Relaxed structures from a DFT study of Ir(EtCp)(chd) adsorbed on Ir(111) precovered with 7.4 O per nm²

They can include metastable forms and reference structures, such as a clean host or a free molecule. Learned potentials proposed many of the starting structures, and made any amorphous part.

A slab (C13H17Ir151O12), relaxed in rev-vdW-DF2 with the first 100 atoms held:
193
Lattice="13.643 0 0 -6.8215 11.8152 0 0 0 32.5" pbc="T T F"
Ir 1.364 0.788 6
Ir 4.093 0.788 6
Ir 6.821 0.788 6
Ir 9.55 0.788 6
Ir 12.279 0.788 6
Ir 0 3.151 6
Ir 2.729 3.151 6
Ir 5.457 3.151 6
Ir 8.186 3.151 6
Ir 10.914 3.151 6
Ir -1.364 5.514 6
Ir 1.364 5.514 6
Ir 4.093 5.514 6
Ir 6.822 5.514 6
Ir 9.55 5.514 6
Ir -2.729 7.877 6
Ir 0 7.877 6
Ir 2.729 7.877 6
Ir 5.457 7.877 6
Ir 8.186 7.877 6
Ir -4.093 10.24 6
Ir -1.364 10.24 6
Ir 1.364 10.24 6
Ir 4.093 10.24 6
Ir 6.822 10.24 6
Ir 0 0 8.228
Ir 2.729 0 8.228
Ir 5.457 0 8.228
Ir 8.186 0 8.228
Ir 10.914 0 8.228
Ir -1.364 2.363 8.228
Ir 1.364 2.363 8.228
Ir 4.093 2.363 8.228
Ir 6.822 2.363 8.228
Ir 9.55 2.363 8.228
Ir -2.729 4.726 8.228
Ir 0 4.726 8.228
Ir 2.729 4.726 8.228
Ir 5.457 4.726 8.228
Ir 8.186 4.726 8.228
Ir -4.093 7.089 8.228
Ir -1.364 7.089 8.228
Ir 1.364 7.089 8.228
Ir 4.093 7.089 8.228
Ir 6.821 7.089 8.228
Ir -5.457 9.452 8.228
Ir -2.729 9.452 8.228
Ir 0 9.452 8.228
Ir 2.729 9.452 8.228
Ir 5.457 9.452 8.228
Ir 0 1.575 10.456
Ir 2.729 1.575 10.456
Ir 5.457 1.575 10.456
Ir 8.186 1.575 10.456
Ir 10.914 1.575 10.456
Ir -1.364 3.938 10.456
Ir 1.364 3.938 10.456
Ir 4.093 3.938 10.456
Ir 6.822 3.938 10.456
Ir 9.55 3.938 10.456
Ir -2.729 6.301 10.456
Ir 0 6.301 10.456
Ir 2.729 6.301 10.456
Ir 5.457 6.301 10.456
Ir 8.186 6.301 10.456
Ir -4.093 8.665 10.456
Ir -1.364 8.665 10.456
Ir 1.364 8.665 10.456
Ir 4.093 8.665 10.456
Ir 6.821 8.665 10.456
Ir -5.457 11.027 10.456
Ir -2.729 11.027 10.456
Ir 0 11.027 10.456
Ir 2.729 11.027 10.456
Ir 5.457 11.027 10.456
Ir 1.364 0.788 12.684
Ir 4.093 0.788 12.684
Ir 6.821 0.788 12.684
Ir 9.55 0.788 12.684
Ir 12.279 0.788 12.684
Ir 0 3.151 12.684
Ir 2.729 3.151 12.684
Ir 5.457 3.151 12.684
Ir 8.186 3.151 12.684
Ir 10.914 3.151 12.684
Ir -1.364 5.514 12.684
Ir 1.364 5.514 12.684
Ir 4.093 5.514 12.684
Ir 6.822 5.514 12.684
Ir 9.55 5.514 12.684
Ir -2.729 7.877 12.684
Ir 0 7.877 12.684
Ir 2.729 7.877 12.684
Ir 5.457 7.877 12.684
Ir 8.186 7.877 12.684
Ir -4.093 10.24 12.684
Ir -1.364 10.24 12.684
Ir 1.364 10.24 12.684
Ir 4.093 10.24 12.684
Ir 6.822 10.24 12.684
Ir 5.464 0.002 14.869
Ir 8.185 0.004 14.938
Ir 10.913 0.003 14.864
Ir 13.631 0.002 14.911
Ir 12.277 2.349 14.921
Ir 1.372 2.371 14.918
Ir 4.081 2.356 14.901
Ir 6.828 2.368 14.941
Ir 9.553 2.369 14.872
Ir -2.728 4.727 14.918
Ir -0.01 4.726 14.866
Ir 2.716 4.739 14.925
Ir 5.461 4.717 14.899
Ir 8.19 4.741 14.899
Ir -1.361 7.098 14.923
Ir 1.358 7.093 14.864
Ir 4.082 7.087 14.936
Ir 6.819 7.092 14.864
Ir 9.539 7.082 14.902
Ir 0.001 9.439 14.914
Ir 5.459 9.434 14.918
Ir -5.447 9.467 14.916
Ir -2.737 9.454 14.924
Ir 2.727 9.472 14.898
Ir -4.08 11.81 14.89
Ir 5.471 1.594 17.113
Ir 10.916 1.572 17.13
Ir -1.445 3.937 17.132
Ir 4.077 3.93 17.074
Ir 9.607 3.989 17.147
Ir -2.703 6.213 17.137
Ir -0.009 6.302 17.131
Ir 5.431 6.291 17.115
Ir 1.363 8.665 17.127
Ir 6.826 8.676 17.103
Ir -5.459 11.023 17.099
Ir 0.034 11.009 17.111
Ir 5.475 11.01 17.099
Ir -0.09 1.503 17.174
Ir 8.118 1.528 17.203
Ir 2.729 1.617 17.168
Ir 1.389 3.93 17.181
Ir 6.755 3.921 17.166
Ir 2.772 6.272 17.196
Ir 8.196 6.296 17.203
Ir -1.267 8.615 17.171
Ir 4.187 8.616 17.19
Ir -4.121 8.734 17.185
Ir -2.741 11 17.197
Ir 2.692 11.013 17.196
O 4.148 0.833 18.447
O -0.084 3.159 18.406
O 8.247 3.189 18.405
O -2.716 7.796 18.393
O 2.707 7.902 18.436
O 4.156 10.248 18.434
O 1.337 0.727 18.451
O 9.582 0.825 18.459
O 1.32 5.542 18.453
O 6.732 5.518 18.461
O 8.124 7.938 18.473
O -1.274 10.24 18.46
H 4.271 3.313 19.385
H 5.952 0.438 20.059
C 4.044 3.554 20.44
H 1.994 4.179 20.388
H 7.955 2.197 20.521
H 2.213 2.429 20.45
H 5.639 5.113 20.511
H -2.722 10.691 20.469
C 2.597 3.379 20.854
C 6.244 0.828 21.031
H 3.098 0.202 21.096
C 4.873 4.553 21.051
C 7.314 1.749 21.277
C -3.235 11.069 21.364
H -4.013 10.342 21.633
Ir 5.333 2.639 21.915
C 5.635 0.465 22.288
C 2.471 3.419 22.392
C 4.743 4.622 22.479
C -2.257 11.26 22.524
C 7.353 2.006 22.685
H 1.761 4.207 22.707
H -1.758 10.296 22.74
H 2.067 2.468 22.772
C 3.817 3.678 23.045
H 5.406 5.248 23.078
H 8.039 2.68 23.191
C 6.313 1.236 23.303
H -2.799 11.531 23.446
H 3.839 3.573 24.134
H 6.087 1.205 24.366

A slab (C13H17Ir151O12), relaxed in rev-vdW-DF2 with the first 100 atoms held:
193
Lattice="13.643 0 0 -6.8215 11.8152 0 0 0 32.5" pbc="T T F"
Ir 1.364 0.788 6
Ir 4.093 0.788 6
Ir 6.821 0.788 6
Ir 9.55 0.788 6
Ir 12.279 0.788 6
Ir 0 3.151 6
Ir 2.729 3.151 6
Ir 5.457 3.151 6
Ir 8.186 3.151 6
Ir 10.914 3.151 6
Ir -1.364 5.514 6
Ir 1.364 5.514 6
Ir 4.093 5.514 6
Ir 6.822 5.514 6
Ir 9.55 5.514 6
Ir -2.729 7.877 6
Ir 0 7.877 6
Ir 2.729 7.877 6
Ir 5.457 7.877 6
Ir 8.186 7.877 6
Ir -4.093 10.24 6
Ir -1.364 10.24 6
Ir 1.364 10.24 6
Ir 4.093 10.24 6
Ir 6.822 10.24 6
Ir 0 0 8.228
Ir 2.729 0 8.228
Ir 5.457 0 8.228
Ir 8.186 0 8.228
Ir 10.914 0 8.228
Ir -1.364 2.363 8.228
Ir 1.364 2.363 8.228
Ir 4.093 2.363 8.228
Ir 6.822 2.363 8.228
Ir 9.55 2.363 8.228
Ir -2.729 4.726 8.228
Ir 0 4.726 8.228
Ir 2.729 4.726 8.228
Ir 5.457 4.726 8.228
Ir 8.186 4.726 8.228
Ir -4.093 7.089 8.228
Ir -1.364 7.089 8.228
Ir 1.364 7.089 8.228
Ir 4.093 7.089 8.228
Ir 6.821 7.089 8.228
Ir -5.457 9.452 8.228
Ir -2.729 9.452 8.228
Ir 0 9.452 8.228
Ir 2.729 9.452 8.228
Ir 5.457 9.452 8.228
Ir 0 1.575 10.456
Ir 2.729 1.575 10.456
Ir 5.457 1.575 10.456
Ir 8.186 1.575 10.456
Ir 10.914 1.575 10.456
Ir -1.364 3.938 10.456
Ir 1.364 3.938 10.456
Ir 4.093 3.938 10.456
Ir 6.822 3.938 10.456
Ir 9.55 3.938 10.456
Ir -2.729 6.301 10.456
Ir 0 6.301 10.456
Ir 2.729 6.301 10.456
Ir 5.457 6.301 10.456
Ir 8.186 6.301 10.456
Ir -4.093 8.665 10.456
Ir -1.364 8.665 10.456
Ir 1.364 8.665 10.456
Ir 4.093 8.665 10.456
Ir 6.821 8.665 10.456
Ir -5.457 11.027 10.456
Ir -2.729 11.027 10.456
Ir 0 11.027 10.456
Ir 2.729 11.027 10.456
Ir 5.457 11.027 10.456
Ir 1.364 0.788 12.684
Ir 4.093 0.788 12.684
Ir 6.821 0.788 12.684
Ir 9.55 0.788 12.684
Ir 12.279 0.788 12.684
Ir 0 3.151 12.684
Ir 2.729 3.151 12.684
Ir 5.457 3.151 12.684
Ir 8.186 3.151 12.684
Ir 10.914 3.151 12.684
Ir -1.364 5.514 12.684
Ir 1.364 5.514 12.684
Ir 4.093 5.514 12.684
Ir 6.822 5.514 12.684
Ir 9.55 5.514 12.684
Ir -2.729 7.877 12.684
Ir 0 7.877 12.684
Ir 2.729 7.877 12.684
Ir 5.457 7.877 12.684
Ir 8.186 7.877 12.684
Ir -4.093 10.24 12.684
Ir -1.364 10.24 12.684
Ir 1.364 10.24 12.684
Ir 4.093 10.24 12.684
Ir 6.822 10.24 12.684
Ir 5.462 0.006 14.874
Ir 8.183 0.005 14.939
Ir 10.911 0.004 14.862
Ir 13.629 0.002 14.909
Ir 12.277 2.35 14.919
Ir 1.378 2.374 14.914
Ir 4.083 2.371 14.927
Ir 6.818 2.369 14.941
Ir 9.549 2.37 14.871
Ir -2.728 4.726 14.916
Ir -0.007 4.725 14.866
Ir 2.722 4.735 14.94
Ir 5.446 4.709 14.92
Ir 8.185 4.741 14.9
Ir -1.357 7.098 14.922
Ir 1.359 7.091 14.864
Ir 4.081 7.08 14.931
Ir 6.816 7.09 14.86
Ir 9.539 7.082 14.895
Ir 0 9.441 14.913
Ir 5.457 9.433 14.916
Ir -5.448 9.467 14.912
Ir -2.738 9.453 14.92
Ir 2.725 9.472 14.896
Ir -4.077 11.813 14.887
Ir 2.724 1.598 17.139
Ir 5.473 1.601 17.139
Ir 10.914 1.57 17.126
Ir -1.446 3.934 17.132
Ir 9.609 3.987 17.142
Ir -2.699 6.21 17.134
Ir -0.011 6.303 17.132
Ir 5.435 6.303 17.097
Ir 1.36 8.67 17.125
Ir 6.824 8.676 17.1
Ir -5.466 11.014 17.094
Ir 0.029 11.009 17.115
Ir 5.472 11.011 17.095
Ir -0.095 1.502 17.17
Ir 8.12 1.529 17.203
Ir 1.37 3.927 17.165
Ir 6.761 3.918 17.16
Ir 2.762 6.288 17.18
Ir 8.219 6.31 17.181
Ir -1.267 8.618 17.169
Ir 4.182 8.62 17.187
Ir -4.125 8.734 17.178
Ir -2.741 10.983 17.194
Ir 2.691 11.014 17.194
Ir 4.061 3.934 17.256
O 1.329 0.718 18.446
O 4.134 0.793 18.434
O -0.089 3.154 18.412
O 8.256 3.189 18.408
O 6.782 5.533 18.42
O -2.718 7.795 18.388
O 2.704 7.908 18.442
O 4.155 10.248 18.434
O 9.582 0.825 18.461
O 1.319 5.541 18.45
O 8.125 7.94 18.473
O -1.273 10.239 18.466
C 3.845 4.036 19.315
H 5.46 2.755 19.467
H 2.586 2.22 19.683
H 5.316 5.56 19.793
C 3.033 3.12 20.097
C 4.47 5.006 20.199
H 7.849 2.502 20.51
H 7.635 5.382 20.597
H 3.087 6.592 20.619
H 6.208 0.348 20.77
Ir 4.983 3.045 20.983
H 9.083 4.481 21.087
C 3.627 5.804 21.175
C 7.091 2.373 21.28
C 6.226 1.218 21.424
C 8.303 5.17 21.443
C 2.908 3.448 21.488
H 1.614 5.125 21.711
H 8.795 6.109 21.731
C 2.668 4.875 21.927
H 4.305 6.323 21.872
H 2.445 2.668 22.103
C 6.808 3.306 22.334
C 5.367 1.466 22.523
C 7.532 4.586 22.626
H 4.579 0.808 22.879
H 2.797 4.96 23.016
H 6.808 5.322 23.014
C 5.719 2.757 23.085
H 8.229 4.382 23.46
H 5.252 3.225 23.949

A slab (C13H17Ir151O12), relaxed in rev-vdW-DF2 with the first 100 atoms held:
193
Lattice="13.643 0 0 -6.8215 11.8152 0 0 0 32.5" pbc="T T F"
Ir 1.364 0.788 6
Ir 4.093 0.788 6
Ir 6.821 0.788 6
Ir 9.55 0.788 6
Ir 12.279 0.788 6
Ir 0 3.151 6
Ir 2.729 3.151 6
Ir 5.457 3.151 6
Ir 8.186 3.151 6
Ir 10.914 3.151 6
Ir -1.364 5.514 6
Ir 1.364 5.514 6
Ir 4.093 5.514 6
Ir 6.822 5.514 6
Ir 9.55 5.514 6
Ir -2.729 7.877 6
Ir 0 7.877 6
Ir 2.729 7.877 6
Ir 5.457 7.877 6
Ir 8.186 7.877 6
Ir -4.093 10.24 6
Ir -1.364 10.24 6
Ir 1.364 10.24 6
Ir 4.093 10.24 6
Ir 6.822 10.24 6
Ir 0 0 8.228
Ir 2.729 0 8.228
Ir 5.457 0 8.228
Ir 8.186 0 8.228
Ir 10.914 0 8.228
Ir -1.364 2.363 8.228
Ir 1.364 2.363 8.228
Ir 4.093 2.363 8.228
Ir 6.822 2.363 8.228
Ir 9.55 2.363 8.228
Ir -2.729 4.726 8.228
Ir 0 4.726 8.228
Ir 2.729 4.726 8.228
Ir 5.457 4.726 8.228
Ir 8.186 4.726 8.228
Ir -4.093 7.089 8.228
Ir -1.364 7.089 8.228
Ir 1.364 7.089 8.228
Ir 4.093 7.089 8.228
Ir 6.821 7.089 8.228
Ir -5.457 9.452 8.228
Ir -2.729 9.452 8.228
Ir 0 9.452 8.228
Ir 2.729 9.452 8.228
Ir 5.457 9.452 8.228
Ir 0 1.575 10.456
Ir 2.729 1.575 10.456
Ir 5.457 1.575 10.456
Ir 8.186 1.575 10.456
Ir 10.914 1.575 10.456
Ir -1.364 3.938 10.456
Ir 1.364 3.938 10.456
Ir 4.093 3.938 10.456
Ir 6.822 3.938 10.456
Ir 9.55 3.938 10.456
Ir -2.729 6.301 10.456
Ir 0 6.301 10.456
Ir 2.729 6.301 10.456
Ir 5.457 6.301 10.456
Ir 8.186 6.301 10.456
Ir -4.093 8.665 10.456
Ir -1.364 8.665 10.456
Ir 1.364 8.665 10.456
Ir 4.093 8.665 10.456
Ir 6.821 8.665 10.456
Ir -5.457 11.027 10.456
Ir -2.729 11.027 10.456
Ir 0 11.027 10.456
Ir 2.729 11.027 10.456
Ir 5.457 11.027 10.456
Ir 1.364 0.788 12.684
Ir 4.093 0.788 12.684
Ir 6.821 0.788 12.684
Ir 9.55 0.788 12.684
Ir 12.279 0.788 12.684
Ir 0 3.151 12.684
Ir 2.729 3.151 12.684
Ir 5.457 3.151 12.684
Ir 8.186 3.151 12.684
Ir 10.914 3.151 12.684
Ir -1.364 5.514 12.684
Ir 1.364 5.514 12.684
Ir 4.093 5.514 12.684
Ir 6.822 5.514 12.684
Ir 9.55 5.514 12.684
Ir -2.729 7.877 12.684
Ir 0 7.877 12.684
Ir 2.729 7.877 12.684
Ir 5.457 7.877 12.684
Ir 8.186 7.877 12.684
Ir -4.093 10.24 12.684
Ir -1.364 10.24 12.684
Ir 1.364 10.24 12.684
Ir 4.093 10.24 12.684
Ir 6.822 10.24 12.684
Ir 5.463 0.003 14.87
Ir 8.186 0.006 14.942
Ir 10.913 0.007 14.868
Ir 13.622 0.003 14.912
Ir -1.359 2.372 14.947
Ir 1.371 2.357 14.901
Ir 4.08 2.355 14.898
Ir 6.827 2.366 14.941
Ir 9.555 2.368 14.877
Ir -2.727 4.725 14.933
Ir -0.002 4.729 14.865
Ir 2.719 4.735 14.909
Ir 5.463 4.714 14.896
Ir 8.189 4.743 14.9
Ir -1.369 7.11 14.906
Ir 1.348 7.081 14.888
Ir 4.094 7.096 14.911
Ir 6.82 7.092 14.862
Ir 9.547 7.075 14.928
Ir 0.004 9.442 14.915
Ir 5.456 9.438 14.915
Ir -5.453 9.466 14.912
Ir -2.741 9.46 14.927
Ir 2.725 9.469 14.894
Ir -4.08 11.809 14.888
Ir 5.458 1.604 17.111
Ir 10.923 1.578 17.141
Ir 1.415 3.976 17.137
Ir 4.04 3.954 17.061
Ir 9.558 3.952 17.141
Ir 0.005 6.295 17.124
Ir 2.699 6.25 17.111
Ir 5.419 6.292 17.108
Ir 1.354 8.623 17.115
Ir 6.811 8.67 17.101
Ir -5.474 11.021 17.1
Ir 0.033 11.005 17.111
Ir 5.46 11.005 17.103
Ir -0.077 1.495 17.183
Ir 8.104 1.528 17.207
Ir 2.722 1.607 17.166
Ir -1.439 3.91 17.205
Ir 6.738 3.916 17.167
Ir -2.779 6.233 17.187
Ir 8.184 6.293 17.196
Ir 4.162 8.591 17.189
Ir -1.282 8.666 17.163
Ir -4.152 8.759 17.173
Ir -2.747 11.016 17.2
Ir 2.68 10.994 17.2
O 9.581 0.819 18.45
O 0.049 3.166 18.389
O 8.207 3.171 18.431
O 2.689 7.807 18.439
O -2.743 7.88 18.374
O 4.137 10.234 18.435
O 1.33 0.722 18.456
O 4.146 0.849 18.452
O -1.314 5.527 18.463
O 6.722 5.521 18.453
O 8.104 7.942 18.473
O -1.271 10.268 18.476
H 4.286 3.363 19.352
H 5.858 0.476 20.11
H 2.008 4.327 20.255
H 2.172 2.576 20.386
C 4.037 3.643 20.393
H 5.678 5.154 20.467
H -2.812 10.73 20.508
H 7.894 2.192 20.586
C 2.575 3.527 20.768
H 3.008 0.283 21.038
C 4.882 4.631 21
C 6.14 0.874 21.081
C 7.227 1.772 21.335
C -3.355 11.153 21.365
H -4.159 10.451 21.626
Ir 5.257 2.723 21.915
C 5.495 0.548 22.331
C 2.407 3.625 22.3
C 4.72 4.737 22.422
H 1.729 4.457 22.567
C -2.426 11.372 22.559
C 7.242 2.051 22.74
H 1.944 2.708 22.695
H -1.954 10.408 22.833
C 3.747 3.838 22.983
H 5.389 5.354 23.024
H 7.934 2.716 23.25
C 6.169 1.32 23.348
H -3.003 11.688 23.444
H 3.736 3.756 24.074
H 5.921 1.311 24.406

A slab (C13H17Ir151O12), relaxed in rev-vdW-DF2 with the first 100 atoms held:
193
Lattice="13.643 0 0 -6.8215 11.8152 0 0 0 32.5" pbc="T T F"
Ir 1.364 0.788 6
Ir 4.093 0.788 6
Ir 6.821 0.788 6
Ir 9.55 0.788 6
Ir 12.279 0.788 6
Ir 0 3.151 6
Ir 2.729 3.151 6
Ir 5.457 3.151 6
Ir 8.186 3.151 6
Ir 10.914 3.151 6
Ir -1.364 5.514 6
Ir 1.364 5.514 6
Ir 4.093 5.514 6
Ir 6.822 5.514 6
Ir 9.55 5.514 6
Ir -2.729 7.877 6
Ir 0 7.877 6
Ir 2.729 7.877 6
Ir 5.457 7.877 6
Ir 8.186 7.877 6
Ir -4.093 10.24 6
Ir -1.364 10.24 6
Ir 1.364 10.24 6
Ir 4.093 10.24 6
Ir 6.822 10.24 6
Ir 0 0 8.228
Ir 2.729 0 8.228
Ir 5.457 0 8.228
Ir 8.186 0 8.228
Ir 10.914 0 8.228
Ir -1.364 2.363 8.228
Ir 1.364 2.363 8.228
Ir 4.093 2.363 8.228
Ir 6.822 2.363 8.228
Ir 9.55 2.363 8.228
Ir -2.729 4.726 8.228
Ir 0 4.726 8.228
Ir 2.729 4.726 8.228
Ir 5.457 4.726 8.228
Ir 8.186 4.726 8.228
Ir -4.093 7.089 8.228
Ir -1.364 7.089 8.228
Ir 1.364 7.089 8.228
Ir 4.093 7.089 8.228
Ir 6.821 7.089 8.228
Ir -5.457 9.452 8.228
Ir -2.729 9.452 8.228
Ir 0 9.452 8.228
Ir 2.729 9.452 8.228
Ir 5.457 9.452 8.228
Ir 0 1.575 10.456
Ir 2.729 1.575 10.456
Ir 5.457 1.575 10.456
Ir 8.186 1.575 10.456
Ir 10.914 1.575 10.456
Ir -1.364 3.938 10.456
Ir 1.364 3.938 10.456
Ir 4.093 3.938 10.456
Ir 6.822 3.938 10.456
Ir 9.55 3.938 10.456
Ir -2.729 6.301 10.456
Ir 0 6.301 10.456
Ir 2.729 6.301 10.456
Ir 5.457 6.301 10.456
Ir 8.186 6.301 10.456
Ir -4.093 8.665 10.456
Ir -1.364 8.665 10.456
Ir 1.364 8.665 10.456
Ir 4.093 8.665 10.456
Ir 6.821 8.665 10.456
Ir -5.457 11.027 10.456
Ir -2.729 11.027 10.456
Ir 0 11.027 10.456
Ir 2.729 11.027 10.456
Ir 5.457 11.027 10.456
Ir 1.364 0.788 12.684
Ir 4.093 0.788 12.684
Ir 6.821 0.788 12.684
Ir 9.55 0.788 12.684
Ir 12.279 0.788 12.684
Ir 0 3.151 12.684
Ir 2.729 3.151 12.684
Ir 5.457 3.151 12.684
Ir 8.186 3.151 12.684
Ir 10.914 3.151 12.684
Ir -1.364 5.514 12.684
Ir 1.364 5.514 12.684
Ir 4.093 5.514 12.684
Ir 6.822 5.514 12.684
Ir 9.55 5.514 12.684
Ir -2.729 7.877 12.684
Ir 0 7.877 12.684
Ir 2.729 7.877 12.684
Ir 5.457 7.877 12.684
Ir 8.186 7.877 12.684
Ir -4.093 10.24 12.684
Ir -1.364 10.24 12.684
Ir 1.364 10.24 12.684
Ir 4.093 10.24 12.684
Ir 6.822 10.24 12.684
Ir 5.464 0.003 14.87
Ir 8.186 0.004 14.938
Ir 10.913 0.003 14.863
Ir 13.631 0.002 14.911
Ir 12.277 2.348 14.919
Ir 1.373 2.371 14.922
Ir 4.082 2.355 14.904
Ir 6.827 2.367 14.943
Ir 9.552 2.369 14.873
Ir -2.728 4.726 14.916
Ir -0.01 4.725 14.866
Ir 2.714 4.739 14.924
Ir 5.461 4.718 14.898
Ir 8.189 4.74 14.901
Ir -1.361 7.098 14.92
Ir 1.358 7.093 14.863
Ir 4.08 7.087 14.936
Ir 6.818 7.091 14.865
Ir 9.538 7.082 14.899
Ir 0.001 9.441 14.913
Ir 5.459 9.434 14.918
Ir -5.447 9.467 14.915
Ir -2.737 9.454 14.922
Ir 2.727 9.472 14.896
Ir -4.08 11.812 14.892
Ir 5.465 1.597 17.123
Ir 10.917 1.571 17.13
Ir -1.444 3.935 17.127
Ir 4.076 3.932 17.067
Ir 9.606 3.986 17.149
Ir -2.706 6.21 17.13
Ir -0.008 6.3 17.126
Ir 5.43 6.289 17.117
Ir 1.362 8.665 17.124
Ir 6.825 8.677 17.102
Ir -5.459 11.022 17.1
Ir 0.036 11.012 17.112
Ir 5.476 11.01 17.099
Ir -0.089 1.504 17.175
Ir 8.116 1.53 17.208
Ir 2.737 1.622 17.182
Ir 1.393 3.932 17.191
Ir 6.752 3.921 17.172
Ir 2.77 6.269 17.199
Ir 8.194 6.294 17.202
Ir -1.269 8.617 17.159
Ir 4.186 8.616 17.19
Ir -4.123 8.734 17.175
Ir -2.74 11.004 17.198
Ir 2.692 11.012 17.195
O -0.085 3.16 18.408
O 8.245 3.19 18.404
O -2.717 7.793 18.389
O 2.704 7.902 18.436
O 4.156 10.248 18.434
O 1.337 0.724 18.451
O 4.153 0.828 18.46
O 9.584 0.822 18.456
O 1.315 5.545 18.461
O 6.731 5.519 18.459
O 8.124 7.938 18.471
O -1.271 10.241 18.454
H -0.432 7.635 19.817
H -3.295 9.961 19.933
H -1.429 5.457 19.959
H -4.106 7.667 20.549
H 0.129 10.14 20.639
C -0.299 7.945 20.85
H -1.771 4.05 20.977
C -1.694 5.146 20.981
C -3.514 9.761 20.984
H -2.684 5.567 21.212
C -3.942 8.433 21.308
C -0.008 9.277 21.287
H -4.959 11.276 21.423
H -3.285 11.795 21.604
H 0.32 5.128 21.758
C -3.968 10.954 21.797
C -0.646 5.615 21.992
C -0.413 7.094 22.002
Ir -1.977 8.737 22.126
C -3.944 8.123 22.709
C 0.084 9.262 22.722
H -0.92 5.289 23.009
H 9.518 7.106 23.064
C -0.182 7.92 23.159
C -4.02 10.613 23.303
H 0.317 10.112 23.358
C -3.521 9.2 23.561
H -5.051 10.7 23.691
H -3.409 11.322 23.881
H -0.192 7.574 24.19
H -3.337 8.948 24.61
